Relaxed crystal structures

BeGe(BO3)2 (R-3), relaxed in r2SCAN:
{"group": "R-3", "cell": {"a": 4.425, "c": 13.537}, "sites": [["Be", "3a", 0, 0, 0], ["Ge", "3b", 0, 0, 0.5], ["B", "6c", 0, 0, 0.2503], ["O", "18f", 0.312, 0.0017, 0.2501]]}
